Relaxed structures: TiFe6Sn6

In TiFe6Sn6, one Sn atom in 18 (site 1 of 3) was replaced by In or Sb. All runs used one cell of 39 atoms, in which the atoms and the lattice relaxed.

In substituting for Sn (site 1 of 3) in TiFe6Sn6 (P6/mmm), 1 in 18, spin-polarized, not the ground state, relaxed in r2SCAN:
{"group": "P-62m", "cell": {"a": 9.215, "c": 8.939}, "sites": [["Fe", "6i", 0, 0.8331, 0.2484], ["Fe", "12l", 0.1663, 0.6663, 0.2463], ["In", "1a", 0, 0, 0], ["Sn", "1b", 0, 0, 0.5], ["Sn", "2c", "1/3", "2/3", 0], ["Sn", "2d", "1/3", "2/3", 0.5], ["Sn", "3f", 0, 0.6717, 0], ["Sn", "3g", 0, 0.6663, 0.5], ["Sn", "6i", 0, 0.333, 0.3245], ["Ti", "3f", 0, 0.3405, 0]]}

In substituting for Sn (site 1 of 3) in TiFe6Sn6 (P6/mmm), 1 in 18, spin-polarized, not the ground state, relaxed in PBEsol:
{"group": "P-62m", "cell": {"a": 9.083, "c": 8.744}, "sites": [["Fe", "6i", 0, 0.8331, 0.2489], ["Fe", "12l", 0.1664, 0.6664, 0.2463], ["In", "1a", 0, 0, 0], ["Sn", "1b", 0, 0, 0.5], ["Sn", "2c", "1/3", "2/3", 0], ["Sn", "2d", "1/3", "2/3", 0.5], ["Sn", "3f", 0, 0.6717, 0], ["Sn", "3g", 0, 0.666, 0.5], ["Sn", "6i", 0, 0.3332, 0.326], ["Ti", "3f", 0, 0.3389, 0]]}

Sb substituting for Sn (site 1 of 3) in TiFe6Sn6 (P6/mmm), 1 in 18, spin-polarized, not the ground state, relaxed in r2SCAN:
{"group": "P-62m", "cell": {"a": 9.222, "c": 8.934}, "sites": [["Fe", "6i", 0, 0.1673, 0.2455], ["Fe", "12l", 0.167, 0.5, 0.2469], ["Sb", "1a", 0, 0, 0], ["Sn", "1b", 0, 0, 0.5], ["Sn", "2c", "1/3", "2/3", 0], ["Sn", "2d", "1/3", "2/3", 0.5], ["Sn", "3f", 0, 0.3382, 0], ["Sn", "3g", 0, 0.3333, 0.5], ["Sn", "6i", 0, 0.6663, 0.325], ["Ti", "3f", 0, 0.6738, 0]]}

Sb substituting for Sn (site 1 of 3) in TiFe6Sn6 (P6/mmm), 1 in 18, spin-polarized, not the ground state, relaxed in PBEsol:
{"group": "P-62m", "cell": {"a": 9.091, "c": 8.726}, "sites": [["Fe", "6i", 0, 0.8331, 0.2451], ["Fe", "12l", 0.1668, 0.667, 0.2471], ["Sb", "1a", 0, 0, 0], ["Sn", "1b", 0, 0, 0.5], ["Sn", "2c", "1/3", "2/3", 0], ["Sn", "2d", "1/3", "2/3", 0.5], ["Sn", "3f", 0, 0.6617, 0], ["Sn", "3g", 0, 0.6671, 0.5], ["Sn", "6i", 0, 0.3336, 0.3267], ["Ti", "3f", 0, 0.3259, 0]]}
